Relaxed point defects in AlSi23NC23 (Pm)

Each is one defect in a periodic cell, named by the atoms that it adds and removes. Nearby atoms may have rearranged, and its site needn't be the most stable one. Unless it was free, the lattice is the bulk crystal's, which may come from another functional.

Si in place of one N atom (Al2C46NSi47, charge -1), loosely relaxed in r2SCAN:
96
Lattice="10.6646 0 -0.0004 5.3323 -9.2385 -0.0002 -5.3319 0 -10.08" pbc="T T T"
Si 5.313 -0.004 -8.285
C 2.728 -7.679 -8.196
C 7.897 -7.671 -8.197
C 5.318 -6.178 -8.201
C -0.019 -6.09 -8.197
C 2.648 -4.625 -8.197
C 7.981 -4.614 -8.197
C -0.013 -3.059 -8.201
C 5.315 -3.15 -8.196
C -2.602 -1.562 -8.197
C 2.567 -1.566 -8.197
N -0.01 0.001 -8.098
Si 1.762 -6.164 -7.565
Si 7.066 -6.134 -7.569
Si 4.422 -4.658 -7.572
Si -0.909 -4.582 -7.573
Si 1.734 -3.104 -7.57
Si 7.096 -3.076 -7.565
Si 4.458 -7.683 -7.55
Si 9.654 -7.532 -7.501
Si 4.322 -1.71 -7.499
Si -0.874 -1.556 -7.549
Si -3.379 -0.002 -7.495
Si 1.767 0 -7.543
C 4.442 -7.705 -5.668
C 1.756 -6.164 -5.673
C 7.087 -6.15 -5.673
C 4.42 -4.629 -5.678
C 9.752 -4.613 -5.679
C 1.754 -3.092 -5.673
C 7.089 -3.077 -5.673
C -0.89 -1.536 -5.668
C 1.762 -0.001 -5.663
C 9.738 -7.661 -5.624
C 4.405 -1.581 -5.623
C 7.14 -0.001 -5.618
Si 5.317 -0.002 -5.066
Si 2.659 -7.688 -5.03
Si 7.979 -7.684 -5.029
Si 5.315 -6.15 -5.047
Si 10.644 -6.144 -5.028
Si 2.648 -4.626 -5.043
Si 7.98 -4.615 -5.043
Si -0.018 -3.09 -5.047
Si 5.313 -3.096 -5.028
Si 2.645 -1.557 -5.029
Si 7.991 -1.552 -5.03
Si -0.009 -0.001 -5.013
C 7.988 -7.694 -3.171
C 13.314 -7.675 -3.171
C 5.307 -6.143 -3.179
C 10.65 -6.146 -3.156
C 2.648 -4.617 -3.156
C 7.981 -4.622 -3.156
C 5.318 -3.092 -3.155
C 10.639 -3.097 -3.179
C 7.982 -1.563 -3.171
C 2.655 -1.545 -3.171
C 5.318 0 -3.158
C -0.016 0 -3.121
Si 11.537 -7.686 -2.515
Si 6.229 -7.646 -2.54
Si 3.542 -6.154 -2.519
Si 8.876 -6.157 -2.52
Si 6.207 -4.617 -2.514
Si 11.539 -4.619 -2.514
Si 3.544 -3.081 -2.521
Si 8.874 -3.084 -2.52
Si 0.897 -1.593 -2.54
Si 6.205 -1.551 -2.514
Si 3.529 0 -2.519
Si 8.812 0 -2.548
C 6.267 -7.564 -0.71
C 0.933 -1.675 -0.709
C 8.719 0 -0.717
C 11.555 -7.623 -0.65
C 3.551 -6.154 -0.626
C 8.888 -6.149 -0.63
C 6.211 -4.613 -0.626
C 11.544 -4.625 -0.625
C 3.557 -3.09 -0.63
C 8.884 -3.085 -0.625
C 6.223 -1.614 -0.65
C 3.456 0 -0.65
Al -0.02 0 -0.418
Si 7.977 -7.694 -0.034
Si 13.293 -7.696 -0.035
Si 10.658 -6.156 -0.024
Si 5.327 -6.149 -0.02
Si 7.985 -4.622 -0.015
Si 13.318 -4.619 -0.015
Si 5.327 -3.084 -0.025
Si 10.659 -3.092 -0.02
Si 2.644 -1.547 -0.034
Si 7.961 -1.544 -0.036
Al 5.312 0 -0.038

Si in place of one N atom (Al2C46NSi47, charge +4, atomic moments summing to 0.5 μB), loosely relaxed in r2SCAN:
96
Lattice="10.6646 0 -0.0004 5.3323 -9.2385 -0.0002 -5.3319 0 -10.08" pbc="T T T"
Si 3.899 -0.004 -8.766
C 7.955 -7.754 -8.213
C 2.663 -7.694 -8.203
C 5.329 -6.213 -8.201
C 0.018 -6.084 -8.205
C 2.668 -4.615 -8.199
C 8 -4.624 -8.199
C 5.351 -3.156 -8.21
C -0.01 -3.03 -8.2
C -2.675 -1.543 -8.205
C 2.612 -1.489 -8.212
N -0.034 0.001 -8.089
Si 4.437 -4.668 -7.551
Si -0.897 -4.571 -7.55
Si 2.034 -9.236 -7.465
Si 4.445 -7.694 -7.516
Si 9.756 -7.453 -7.462
Si 1.782 -6.137 -7.539
Si 7.085 -6.12 -7.54
Si 1.748 -3.119 -7.54
Si 7.113 -3.102 -7.541
Si 4.413 -1.792 -7.467
Si -0.888 -1.545 -7.515
Si 1.656 -0.003 -7.463
C 9.779 -7.688 -5.654
C 1.778 -6.156 -5.656
C 7.112 -6.161 -5.674
C 4.441 -4.625 -5.674
C 9.773 -4.616 -5.673
C 1.779 -3.079 -5.674
C 7.11 -3.084 -5.658
C 4.446 -1.552 -5.657
C 7.107 0 -5.659
C 4.445 -7.71 -5.64
C -0.888 -1.53 -5.64
C 1.757 -0.001 -5.627
Si 2.667 -7.674 -5.016
Si 7.992 -7.684 -5.027
Si 5.333 -6.147 -5.038
Si 10.676 -6.129 -5.017
Si 2.673 -4.618 -5.029
Si 8.006 -4.621 -5.029
Si 0 -3.092 -5.037
Si 5.345 -3.11 -5.018
Si 2.659 -1.555 -5.027
Si 7.998 -1.565 -5.018
Si -0.013 0 -4.971
Si 5.324 0 -5.035
C 8.016 -7.688 -3.172
C 10.665 -6.157 -3.157
C 5.329 -6.134 -3.17
C 2.666 -4.618 -3.152
C 7.998 -4.621 -3.152
C 5.332 -3.083 -3.157
C 10.661 -3.105 -3.17
C 2.684 -1.55 -3.173
C 5.325 -0.001 -3.161
C 13.329 -7.699 -3.129
C 7.995 -1.54 -3.13
C 0.016 0 -3.041
Si 8.857 -0.001 -2.559
Si 11.531 -7.691 -2.524
Si 6.271 -7.601 -2.545
Si 3.564 -6.139 -2.527
Si 8.899 -6.15 -2.522
Si 6.226 -4.605 -2.517
Si 11.559 -4.633 -2.518
Si 3.565 -3.088 -2.522
Si 8.895 -3.099 -2.528
Si 0.938 -1.637 -2.545
Si 6.198 -1.548 -2.524
Si 3.54 0 -2.519
C 6.279 -7.55 -0.664
C 11.541 -7.637 -0.657
C 0.945 -1.688 -0.668
C 6.207 -1.603 -0.659
Al 0.138 0 -0.69
C 3.454 0 -0.65
C 8.898 -6.152 -0.628
C 3.566 -6.138 -0.627
C 6.22 -4.603 -0.623
C 11.553 -4.636 -0.626
C 3.565 -3.086 -0.627
C 8.898 -3.102 -0.628
C 8.811 -0.001 -0.516
Si 13.237 -7.588 -0.096
Si 7.901 -1.655 -0.096
Si 8.004 -7.688 -0.045
Si 10.656 -6.154 -0.03
Si 5.339 -6.121 -0.026
Si 2.656 -4.602 -0.02
Si 7.989 -4.639 -0.02
Si 5.322 -3.088 -0.029
Si 10.671 -3.119 -0.029
Si 2.669 -1.552 -0.046
Al 5.297 -0.001 -0.037

Si in place of one Al atom (Al3C92N4Si93, charge +1), relaxed in r2SCAN:
192
Lattice="-0.0004 9.2385 10.0802 0.0004 9.2385 -10.0802 -10.6646 9.2385 0.0004" pbc="T T T"
C -2.668 10.757 -8.205
C -5.329 12.296 -8.201
C -5.329 15.421 -8.2
C -8 16.958 -8.204
N 0.001 9.239 -8.107
Si -0.895 7.699 -7.554
Si -0.895 10.778 -7.554
Si -3.547 12.314 -7.564
Si -6.221 13.857 -7.566
Si -8.88 15.4 -7.566
Si -6.23 16.937 -7.545
Si -8.885 18.477 -7.55
C -0.886 7.705 -5.675
C -3.562 9.239 -5.668
C -6.219 10.772 -5.673
C -0.886 10.772 -5.675
C -3.552 12.316 -5.671
C -6.219 13.858 -5.675
C -0.888 13.856 -5.673
C -8.885 15.398 -5.673
C -3.553 15.396 -5.673
C -6.22 16.943 -5.668
C -8.894 18.477 -5.672
Si -2.666 7.697 -5.04
Si -5.334 9.239 -5.02
Si 0 9.239 -5.035
Si -2.667 10.78 -5.04
Si -5.329 12.321 -5.043
Si -7.995 13.859 -5.044
Si -2.665 13.857 -5.041
Si -10.66 15.397 -5.044
Si -5.33 15.394 -5.041
Si -8.003 16.934 -5.039
Si -5.336 18.477 -5.018
Si -8.003 20.02 -5.039
Si -10.66 21.558 -5.044
C 0 3.083 -3.169
C 0.001 6.163 -3.157
C -2.66 7.702 -3.157
C 0.001 9.238 -3.151
C -7.997 10.779 -3.171
C -2.661 10.775 -3.157
C -5.332 12.316 -3.163
C 0.001 12.314 -3.157
C -7.997 13.856 -3.159
C -2.667 13.855 -3.156
C -5.336 15.394 -3.162
C 0 15.393 -3.169
C -8.002 16.936 -3.157
C -2.663 16.934 -3.17
C -8.002 20.018 -3.157
C -5.332 9.238 -3.14
C -5.332 18.477 -3.138
Si -1.777 6.157 -2.524
Si -4.439 7.691 -2.511
Si -7.124 9.238 -2.514
Si -1.777 9.238 -2.525
Si -9.771 10.79 -2.514
Si -4.439 10.785 -2.511
Si -7.107 12.315 -2.527
Si -1.777 12.32 -2.524
Si -9.774 13.858 -2.527
Si -4.447 13.856 -2.523
Si -7.109 15.396 -2.526
Si -1.775 15.397 -2.528
Si -9.776 16.936 -2.522
Si -4.438 16.925 -2.512
Si -7.118 18.477 -2.51
Si -9.777 20.017 -2.522
Si -7.109 21.558 -2.526
Si -9.774 23.096 -2.527
C -1.859 18.477 -0.652
C -1.766 3.086 -0.634
C -4.449 4.62 -0.626
C -1.768 6.152 -0.628
C -4.402 7.638 -0.644
C -7.193 9.239 -0.649
C -1.774 9.239 -0.614
C -4.402 10.839 -0.644
C -9.748 10.859 -0.648
C -7.094 12.322 -0.631
C -1.768 12.326 -0.627
C -9.771 13.877 -0.63
C -4.449 13.857 -0.626
C -7.115 15.4 -0.631
C -1.766 15.391 -0.634
C -9.793 16.938 -0.61
C -4.416 16.862 -0.646
C -7.19 18.477 -0.644
C -9.793 20.016 -0.61
C -4.416 20.092 -0.646
C -7.115 21.554 -0.631
C -9.771 23.078 -0.63
C -9.748 26.095 -0.648
Si -2.669 4.611 -0.019
Si -5.318 6.161 -0.025
Si -0.004 6.153 -0.017
Si -8.01 7.697 -0.039
Si -2.672 7.683 -0.027
Al -5.342 9.239 -0.035
Si -0.004 9.238 -0.045
Si -8.01 10.78 -0.039
Si -2.673 10.794 -0.027
Si -10.656 12.327 -0.028
Si -5.318 12.316 -0.025
Si -0.004 12.324 -0.017
Si -7.993 13.856 -0.019
Si -2.669 13.866 -0.019
Si -5.326 15.398 -0.025
Si -8 16.945 -0.028
Si -2.675 16.936 -0.04
Al -5.326 18.477 -0.04
Si -8.001 20.009 -0.028
Si -2.675 20.018 -0.039
Si -5.326 21.556 -0.025
Si -7.993 23.098 -0.019
Si -10.656 24.627 -0.028
C -2.667 4.618 1.878
C -2.672 7.718 1.877
N -0.002 9.238 1.88
C -8.001 10.758 1.876
C -2.672 10.759 1.877
C -10.661 12.298 1.878
C -5.329 12.295 1.88
C -7.997 13.857 1.877
C -2.667 13.859 1.878
C -10.663 15.416 1.878
C -5.33 15.42 1.88
C -7.999 16.957 1.876
C -2.669 16.959 1.875
C -7.999 19.997 1.875
C -10.663 21.538 1.878
C -7.997 23.097 1.877
C -10.661 24.656 1.878
N -5.334 9.238 1.979
N -5.331 18.477 1.975
Si -0.891 4.612 2.516
Si -3.552 6.154 2.519
Si -0.905 7.683 2.523
Si -3.559 9.239 2.536
Si -6.23 10.779 2.535
Si -0.905 10.794 2.524
Si -8.88 12.316 2.514
Si -3.552 12.323 2.519
Si -6.221 13.858 2.514
Si -0.891 13.865 2.516
Si -8.879 15.395 2.516
Si -3.547 15.401 2.516
Si -6.222 16.938 2.534
Si -8.87 18.477 2.525
Si -3.55 18.477 2.534
Si -6.221 20.017 2.534
Si -8.879 21.559 2.515
C -0.884 7.71 4.395
C -3.565 9.239 4.409
C -6.221 10.773 4.412
C -0.884 10.767 4.395
C -8.885 12.318 4.407
C -3.553 12.319 4.407
C -6.219 13.859 4.405
C -0.888 13.86 4.407
C -8.885 15.396 4.403
C -3.552 15.399 4.409
C -6.219 16.944 4.408
C -8.902 18.477 4.396
C -8.885 21.559 4.403
Si -2.671 7.696 5.037
Si -2.671 10.781 5.037
Si -5.331 12.322 5.039
Si -7.995 13.857 5.036
Si -2.666 13.859 5.04
Si -10.66 15.393 5.033
Si -5.329 15.395 5.038
Si -8.002 16.932 5.036
Si -8.002 20.022 5.036
Si -10.66 21.561 5.032
Si -0.002 9.238 5.057
C -2.664 10.781 6.91
C -5.337 12.321 6.918
C -7.998 13.859 6.921
C -2.668 13.86 6.924
C -5.332 15.399 6.917
C -7.998 16.936 6.909
C -10.663 18.477 6.935
Si -1.789 9.238 7.564
Si -4.438 10.79 7.568
Si -1.775 12.318 7.552
Si -4.447 13.859 7.557
Si -7.107 15.4 7.553
Si -9.771 16.925 7.566
C -7.095 15.394 9.449
Al -0.002 9.238 10.035

C in place of one N atom (Al4C93N3Si92, charge -1), relaxed in r2SCAN:
192
Lattice="-0.0004 9.2385 10.0802 0.0004 9.2385 -10.0802 -10.6646 9.2385 0.0004" pbc="T T T"
C -2.687 10.772 -8.2
C -5.335 12.299 -8.201
C -5.323 15.415 -8.2
C -7.979 16.951 -8.2
C 0 9.239 -8.114
Si -0.885 7.714 -7.557
Si -0.885 10.763 -7.557
Si -3.552 12.316 -7.568
Si -6.223 13.857 -7.567
Si -8.884 15.405 -7.57
Si -6.226 16.932 -7.55
Si -8.901 18.477 -7.555
C -0.894 7.691 -5.658
C -3.559 9.238 -5.669
C -6.217 10.771 -5.672
C -0.894 10.786 -5.657
C -3.555 12.321 -5.673
C -6.222 13.858 -5.675
C -0.888 13.861 -5.675
C -8.886 15.4 -5.673
C -3.553 15.399 -5.674
C -6.215 16.943 -5.672
C -8.878 18.477 -5.656
Si -0.002 6.159 -5.043
Si -2.663 7.692 -5.038
Si -5.327 9.238 -5.02
Si -0.001 9.239 -5.037
Si -2.663 10.785 -5.039
Si -5.329 12.323 -5.044
Si -0.002 12.318 -5.043
Si -8 13.863 -5.042
Si -2.665 13.858 -5.044
Si -5.33 15.395 -5.044
Si -8.001 16.94 -5.039
Si -5.333 18.477 -5.021
Si -8.001 20.014 -5.039
C -0.002 3.083 -3.167
C -0.001 6.156 -3.16
C -2.666 7.696 -3.161
C -7.994 10.781 -3.168
C -2.667 10.781 -3.161
C -5.333 12.32 -3.164
C -0.001 12.321 -3.161
C -8 13.858 -3.156
C -2.666 13.857 -3.158
C -5.333 15.395 -3.165
C -0.001 15.394 -3.166
C -7.995 16.934 -3.162
C -2.665 16.933 -3.168
C -7.995 20.02 -3.162
C -5.331 9.238 -3.139
C 0.001 9.238 -3.142
C -5.33 18.477 -3.141
Si -1.775 6.159 -2.522
Si -4.438 7.687 -2.508
Si -7.122 9.238 -2.511
Si -1.787 9.238 -2.511
Si -9.769 10.792 -2.509
Si -4.438 10.789 -2.508
Si -7.108 12.318 -2.524
Si -1.775 12.317 -2.522
Si -9.778 13.858 -2.52
Si -4.444 13.858 -2.523
Si -7.108 15.399 -2.524
Si -1.774 15.398 -2.522
Si -9.771 16.928 -2.51
Si -4.437 16.926 -2.508
Si -7.12 18.477 -2.509
Si -9.772 20.026 -2.509
Si -7.108 21.555 -2.524
Si -9.778 23.095 -2.519
C -9.745 10.859 -0.659
C -1.867 18.477 -0.662
C -9.745 26.095 -0.659
C -1.765 3.084 -0.629
C -4.442 4.619 -0.627
C -1.766 6.155 -0.627
C -4.418 7.626 -0.642
C -7.193 9.239 -0.648
C -1.86 9.239 -0.644
C -4.418 10.851 -0.642
C -7.097 12.325 -0.631
C -1.766 12.323 -0.627
C -9.775 13.86 -0.625
C -4.442 13.858 -0.627
C -7.099 15.392 -0.63
C -1.765 15.393 -0.629
C -9.748 16.865 -0.642
C -4.417 16.862 -0.645
C -7.19 18.477 -0.644
C -9.749 20.089 -0.642
C -4.418 20.092 -0.645
C -7.099 21.562 -0.63
C -9.775 23.095 -0.625
Si -2.662 4.617 -0.02
Si -5.323 6.155 -0.025
Si -8.014 7.698 -0.031
Si -2.678 7.697 -0.037
Al -5.34 9.239 -0.038
Al -0.003 9.239 -0.041
Si -8.015 10.78 -0.031
Si -2.679 10.78 -0.037
Si -10.652 12.317 -0.019
Si -5.323 12.323 -0.025
Si -7.997 13.857 -0.02
Si -2.662 13.861 -0.02
Si -10.654 15.395 -0.024
Si -5.323 15.394 -0.026
Si -8.009 16.936 -0.037
Si -2.675 16.941 -0.031
Al -5.331 18.477 -0.039
Si -8.01 20.019 -0.038
Si -2.675 20.014 -0.031
Si -10.654 21.56 -0.024
Si -5.323 21.56 -0.026
Si -7.997 23.098 -0.02
Si -10.651 24.637 -0.018
C -0.001 3.081 1.883
C -2.665 4.621 1.878
C -2.668 7.721 1.879
C -7.979 10.765 1.88
C -2.668 10.756 1.879
C -5.324 12.301 1.88
C -7.998 13.859 1.878
C -2.665 13.855 1.878
C -10.662 15.427 1.882
C -5.335 15.417 1.879
C -0.001 15.396 1.883
C -2.687 16.944 1.88
C -8.002 16.96 1.878
C -8.002 19.995 1.878
C -10.662 21.527 1.881
C -7.998 23.095 1.878
N -5.33 9.239 1.977
N -0.001 9.239 1.977
N -5.336 18.477 1.976
Si -0.886 4.621 2.512
Si -3.547 6.157 2.514
Si -0.895 7.7 2.533
Si -3.556 9.238 2.534
Si -6.226 10.783 2.53
Si -0.895 10.777 2.533
Si -8.884 12.311 2.51
Si -3.547 12.32 2.514
Si -6.223 13.859 2.513
Si -0.886 13.856 2.512
Si -8.881 15.397 2.515
Si -3.552 15.4 2.512
Si -6.227 16.938 2.531
Si -8.886 18.477 2.535
Si -3.545 18.477 2.53
Si -6.227 20.016 2.531
Si -8.881 21.557 2.515
C -0.885 7.706 4.408
C -3.56 9.238 4.41
C -6.216 10.773 4.408
C -0.885 10.771 4.408
C -8.887 12.316 4.407
C -3.553 12.317 4.406
C -6.223 13.858 4.405
C -0.889 13.854 4.406
C -8.885 15.397 4.407
C -3.556 15.394 4.407
C -6.218 16.944 4.408
C -8.894 18.477 4.411
C -8.884 21.558 4.407
Si -2.667 7.695 5.042
Si -2.668 10.782 5.041
Si -5.331 12.321 5.036
Si -8 13.853 5.038
Si -2.665 13.857 5.036
Si -10.663 15.393 5.038
Si -5.329 15.393 5.036
Si -7.999 16.933 5.041
Si -7.999 20.021 5.041
Si -10.662 21.561 5.038
Si -0.001 9.239 5.064
C -2.665 10.782 6.911
C -5.334 12.32 6.915
C -8 13.857 6.924
C -2.666 13.858 6.923
C -5.333 15.395 6.916
C -7.994 16.935 6.912
C -10.663 18.477 6.939
Si -1.791 9.238 7.569
Si -4.438 10.79 7.572
Si -1.775 12.317 7.558
Si -4.444 13.857 7.557
Si -7.108 15.397 7.556
Si -9.769 16.924 7.571
C -7.097 15.391 9.45
Al -0.002 9.238 10.061
